Relaxed structures: Pm-3m CuAu3(100) on P41212 TeO2(100)

7 cells of CuAu3(100) on 3 of TeO2(100), with [012] along [011]; the film is strained by +1.1% and −3.8% in the plane and +2.3% along its normal. The learned potential PET-MAD placed the film on the substrate, for up to three pairs of terminations. DFT then relaxed up to 6 Å on each side of the interface, with the rest of the substrate held and the rest of the film rigid, and the same atoms of each slab alone.

The strained slab of Pm-3m CuAu3(100) alone (63 Au and 21 Cu atoms), relaxed in r2SCAN+rVV10:
84
Lattice="4.7759 7.6001 0 -9.5518 7.6001 0 0 0 24" pbc="T T F"
Au -0.962 1.625 6.887
Au -3.009 4.882 6.887
Au 0.402 7.053 6.887
Au -5.056 8.139 6.887
Au -1.645 10.31 6.887
Au -7.103 11.396 6.887
Au -3.692 13.568 6.887
Cu -0.28 4.339 7.093
Cu -5.738 5.425 7.093
Cu 3.132 6.511 7.093
Cu -2.326 7.596 7.093
Cu -7.785 8.682 7.093
Cu 1.085 9.768 7.093
Cu -4.373 10.854 7.093
Au 0.742 2.711 8.989
Au -1.987 3.253 8.963
Au -4.716 3.796 8.989
Au 1.425 5.425 8.963
Au -1.304 5.968 8.989
Au -4.034 6.511 8.963
Au -6.763 7.053 8.989
Au -9.492 7.596 8.963
Au 2.107 8.139 8.989
Au -0.622 8.682 8.963
Au -3.351 9.225 8.989
Au -6.08 9.768 8.963
Au -2.669 11.939 8.963
Au -5.398 12.482 8.989
Au -0.963 1.626 11.031
Cu -0.282 4.341 11.012
Au -3.01 4.883 11.031
Cu -5.74 5.426 11.012
Cu 3.13 6.512 11.012
Au 0.401 7.054 11.031
Cu -2.328 7.598 11.012
Au -5.057 8.14 11.031
Cu -7.787 8.684 11.012
Cu 1.083 9.769 11.012
Au -1.646 10.312 11.031
Cu -4.375 10.855 11.012
Au -7.104 11.397 11.031
Au -3.692 13.569 11.031
Au 0.742 2.713 13.065
Au -1.987 3.255 13.061
Au -4.716 3.799 13.065
Au 1.424 5.426 13.061
Au -1.305 5.971 13.065
Au -4.034 6.512 13.061
Au -6.763 7.056 13.065
Au -9.492 7.597 13.061
Au 2.106 8.142 13.065
Au -0.623 8.683 13.061
Au -3.352 9.228 13.065
Au -6.081 9.769 13.061
Au -2.669 11.94 13.061
Au -5.399 12.485 13.065
Au -0.96 1.625 15.095
Cu -0.276 4.344 15.125
Au -3.007 4.882 15.095
Cu -5.735 5.43 15.125
Cu 3.135 6.515 15.125
Au 0.404 7.054 15.095
Cu -2.323 7.601 15.125
Au -5.054 8.139 15.095
Cu -7.781 8.687 15.125
Cu 1.088 9.773 15.125
Au -1.642 10.311 15.095
Cu -4.37 10.858 15.125
Au -7.1 11.396 15.095
Au -3.689 13.568 15.095
Au 0.749 2.709 17.099
Au -1.979 3.252 17.145
Au -4.709 3.795 17.099
Au 1.432 5.424 17.145
Au -1.298 5.966 17.099
Au -4.026 6.509 17.145
Au -6.756 7.052 17.099
Au -9.485 7.595 17.145
Au 2.113 8.138 17.099
Au -0.615 8.681 17.145
Au -3.345 9.223 17.099
Au -6.073 9.767 17.145
Au -2.662 11.938 17.145
Au -5.391 12.481 17.099

The interface (63 Au, 21 Cu, 96 O and 48 Te atoms), relaxed in r2SCAN+rVV10:
228
Lattice="4.7759 7.6001 0 -9.5518 7.6001 0 0 0 44.8" pbc="T T F"
Te -4.876 7.51 6.714
Te -0.1 7.51 6.714
Te 4.676 7.51 6.714
O -6.37 6.397 6.889
O -1.594 6.397 6.889
O 3.181 6.397 6.889
O -0.716 1.507 7.452
O -5.492 9.107 7.452
O -0.716 9.107 7.452
O -3.124 4.142 7.685
O 1.652 4.142 7.685
O -3.124 11.742 7.685
O -8.668 6.99 8.273
O -3.892 6.99 8.273
O 0.884 6.99 8.273
Te -2.534 5.553 8.671
Te 2.242 5.553 8.671
Te -2.534 13.153 8.671
Te -2.299 2.028 8.923
Te -7.075 9.628 8.923
Te -2.299 9.628 8.923
O -1.153 3.411 9.507
O -5.928 11.011 9.507
O -1.153 11.011 9.507
O -6.433 8.184 10.013
O -1.657 8.184 10.013
O 3.119 8.184 10.013
O -4.053 5.252 10.106
O 0.723 5.252 10.106
O -4.053 12.852 10.106
O 1.242 2.409 10.569
O -3.534 10.009 10.569
O 1.242 10.009 10.569
Te -4.66 3.823 11.173
Te 0.116 3.823 11.173
Te -4.66 11.423 11.173
Te -4.909 7.614 11.334
Te -0.133 7.615 11.334
Te 4.643 7.615 11.334
O -6.035 6.19 11.883
O -1.259 6.19 11.883
O 3.517 6.19 11.883
O -3.045 4.289 12.434
O 1.731 4.289 12.434
O -3.045 11.889 12.434
O -0.656 1.411 12.511
O -5.432 9.011 12.511
O -0.656 9.011 12.511
O -8.396 7.111 13.01
O -3.62 7.111 13.01
O 1.155 7.111 13.01
Te -2.497 5.7 13.557
Te 2.279 5.7 13.557
Te -2.497 13.3 13.557
Te -2.279 1.9 13.776
Te -7.055 9.5 13.776
Te -2.279 9.5 13.776
O -1.155 3.311 14.323
O -5.931 10.911 14.323
O -1.155 10.911 14.323
O -4.119 5.211 14.822
O 0.656 5.211 14.822
O -4.119 12.811 14.822
O -6.507 8.089 14.899
O -1.731 8.089 14.899
O 3.045 8.089 14.899
O 1.233 2.389 15.398
O -3.543 9.989 15.398
O 1.233 9.989 15.398
Te -4.667 3.8 15.945
Te 0.109 3.8 15.945
Te -4.667 11.4 15.945
Te -4.885 7.6 16.163
Te -0.109 7.6 16.163
Te 4.667 7.6 16.163
O -6.008 6.189 16.711
O -1.233 6.189 16.711
O 3.543 6.189 16.711
O -3.045 4.289 17.21
O 1.731 4.289 17.21
O -3.045 11.889 17.21
O -0.656 1.411 17.287
O -5.432 9.011 17.287
O -0.656 9.011 17.287
O -8.396 7.111 17.786
O -3.62 7.111 17.786
O 1.155 7.111 17.786
Te -2.497 5.7 18.333
Te 2.279 5.7 18.333
Te -2.497 13.3 18.333
Te -2.279 1.9 18.551
Te -7.055 9.5 18.551
Te -2.279 9.5 18.551
O -1.155 3.311 19.099
O -5.931 10.911 19.099
O -1.155 10.911 19.099
O -4.119 5.211 19.598
O 0.656 5.211 19.598
O -4.119 12.811 19.598
O -6.507 8.089 19.675
O -1.731 8.089 19.675
O 3.045 8.089 19.675
O 1.253 2.406 20.218
O -3.519 10.006 20.218
O 1.256 10.001 20.219
Te -4.648 3.818 20.759
Te 0.117 3.819 20.755
Te -4.659 11.415 20.753
Te -4.878 7.631 20.909
Te -0.101 7.626 20.913
Te 4.663 7.614 20.913
O -5.944 6.196 21.546
O 3.606 6.175 21.526
O -1.148 6.186 21.55
O -0.74 1.402 22.014
O -3.092 4.404 22.047
O -5.484 9.022 22.012
O -0.717 9.019 22.015
O 1.667 4.408 22.067
O -3.107 12.004 22.087
O -8.323 7.253 22.549
O -3.502 7.273 22.494
O 1.267 7.283 22.511
Te -7.248 5.834 23.145
Te -2.486 5.829 23.146
Te 2.28 5.833 23.149
Te -2.214 1.818 23.413
Te -7.018 9.425 23.402
Te -2.224 9.371 23.416
O -0.875 3.283 23.67
O -5.702 10.925 23.674
O -0.898 10.836 23.778
O -4.165 5.472 24.415
O 0.662 5.46 24.475
O -1.654 8.052 24.517
O -6.401 8.186 24.564
O 3.132 8.157 24.573
O -4.059 13.014 24.586
O 1.566 2.798 25.096
O -3.28 10.279 25.148
O -3.143 2.9 25.179
Te -4.709 3.912 25.301
Te 0.048 3.876 25.263
Te -4.748 11.425 25.267
Au 1.563 7.197 27.726
Au -1.163 7.722 27.744
Au -6.614 8.795 27.746
Au 0.222 1.753 27.811
Au -2.513 2.283 27.797
Au -1.879 5.044 27.842
Au -4.582 5.606 27.847
Au -7.316 6.114 27.782
Au -3.885 8.293 27.768
Au -5.262 14.278 27.796
Au 0.873 4.524 27.945
Au -0.493 10.405 27.912
Au -3.196 11.007 27.95
Au -5.988 11.543 27.868
Cu -3.541 3.931 29.834
Cu -0.162 6.146 29.841
Au -2.865 6.699 29.844
Cu -5.602 7.229 29.798
Au -8.307 7.734 29.837
Cu 3.285 8.306 29.788
Au 0.577 8.772 29.841
Cu -2.168 9.343 29.843
Au -4.939 9.878 29.847
Cu -7.634 10.43 29.819
Cu -4.231 12.651 29.839
Au -0.857 3.377 29.852
Au 2.616 5.64 29.852
Au -1.488 12.134 29.876
Au 0.211 1.775 31.887
Au -2.521 2.312 31.902
Au 0.892 4.482 31.861
Au -1.836 5.036 31.891
Au -4.559 5.581 31.885
Au -7.293 6.126 31.909
Au 1.572 7.198 31.908
Au -1.158 7.751 31.894
Au -3.888 8.295 31.899
Au -6.619 8.837 31.895
Au -0.468 10.457 31.879
Au -3.203 11.004 31.883
Au -5.932 11.553 31.885
Au -5.244 14.271 31.889
Au -0.812 3.405 33.923
Cu -3.545 3.949 33.934
Au 2.599 5.576 33.923
Cu -0.134 6.121 33.934
Au -2.859 6.662 33.923
Cu -5.592 7.207 33.934
Au -8.317 7.748 33.923
Cu 3.278 8.292 33.934
Au 0.553 8.833 33.923
Cu -2.18 9.378 33.934
Au -4.905 9.919 33.923
Cu -7.639 10.464 33.934
Au -1.494 12.091 33.923
Cu -4.227 12.635 33.934
Au 0.217 1.775 35.996
Au -2.512 2.318 35.972
Au 0.899 4.49 35.972
Au -1.829 5.032 35.996
Au -4.559 5.575 35.972
Au -7.288 6.118 35.996
Au 1.582 7.204 35.996
Au -1.148 7.747 35.972
Au -3.876 8.289 35.996
Au -6.606 8.833 35.972
Au -0.465 10.461 35.996
Au -3.195 11.004 35.972
Au -5.923 11.546 35.996
Au -5.241 14.261 35.972
Cu -3.532 3.948 37.869
Cu -0.12 6.12 37.869
Cu -5.579 7.205 37.869
Cu 3.291 8.291 37.869
Cu -2.167 9.377 37.869
Cu -7.625 10.462 37.869
Cu -4.214 12.634 37.869
Au -0.805 3.402 38.094
Au 2.607 5.574 38.094
Au -2.851 6.659 38.094
Au -8.309 7.745 38.094
Au 0.56 8.831 38.094
Au -4.898 9.916 38.094
Au -1.487 12.088 38.094

The strained slab of Pm-3m CuAu3(100) alone (63 Au and 21 Cu atoms), relaxed in r2SCAN+rVV10:
84
Lattice="4.7759 7.6001 0 -9.5518 7.6001 0 0 0 24" pbc="T T F"
Au 0.215 1.776 6.868
Au -2.513 2.32 6.896
Au 0.899 4.489 6.897
Au -1.829 5.035 6.869
Au -4.559 5.576 6.897
Au -7.288 6.12 6.868
Au 1.581 7.205 6.868
Au -1.148 7.749 6.898
Au -3.878 8.292 6.868
Au -6.607 8.835 6.897
Au -0.466 10.463 6.869
Au -3.195 11.006 6.896
Au -5.924 11.548 6.868
Au -5.241 14.261 6.896
Au -0.81 3.405 8.901
Cu -3.538 3.949 8.873
Au 2.603 5.577 8.901
Cu -0.126 6.12 8.872
Au -2.856 6.663 8.902
Cu -5.584 7.207 8.872
Au -8.314 7.748 8.902
Cu 3.285 8.292 8.872
Au 0.558 8.834 8.902
Cu -2.174 9.38 8.874
Au -4.902 9.92 8.902
Cu -7.632 10.464 8.877
Au -1.491 12.092 8.901
Cu -4.219 12.636 8.873
Au 0.212 1.777 10.946
Au -2.516 2.321 10.94
Au 0.895 4.492 10.938
Au -1.833 5.035 10.947
Au -4.562 5.578 10.939
Au -7.291 6.121 10.947
Au 1.578 7.206 10.947
Au -1.151 7.749 10.938
Au -3.88 8.292 10.947
Au -6.61 8.835 10.939
Au -0.47 10.463 10.946
Au -3.198 11.007 10.939
Au -5.928 11.549 10.947
Au -5.245 14.263 10.939
Au -0.809 3.407 12.975
Cu -3.542 3.951 12.986
Au 2.602 5.578 12.975
Cu -0.131 6.123 12.986
Au -2.856 6.664 12.975
Cu -5.589 7.209 12.986
Au -8.314 7.75 12.975
Cu 3.28 8.294 12.986
Au 0.555 8.835 12.975
Cu -2.178 9.38 12.986
Au -4.903 9.921 12.975
Cu -7.636 10.466 12.986
Au -1.492 12.093 12.975
Cu -4.225 12.637 12.986
Au 0.22 1.777 15.048
Au -2.51 2.32 15.024
Au 0.901 4.492 15.024
Au -1.827 5.034 15.048
Au -4.557 5.577 15.024
Au -7.285 6.12 15.048
Au 1.584 7.206 15.048
Au -1.145 7.749 15.024
Au -3.874 8.291 15.048
Au -6.603 8.835 15.024
Au -0.463 10.463 15.048
Au -3.192 11.006 15.024
Au -5.921 11.549 15.048
Au -5.239 14.263 15.024
Cu -3.529 3.95 16.921
Cu -0.118 6.122 16.921
Cu -5.576 7.207 16.921
Cu 3.293 8.293 16.921
Cu -2.165 9.379 16.921
Cu -7.623 10.464 16.921
Cu -4.212 12.636 16.921
Au -0.802 3.404 17.146
Au 2.609 5.576 17.146
Au -2.849 6.661 17.146
Au -8.307 7.747 17.146
Au 0.562 8.833 17.146
Au -4.896 9.918 17.146
Au -1.484 12.09 17.146
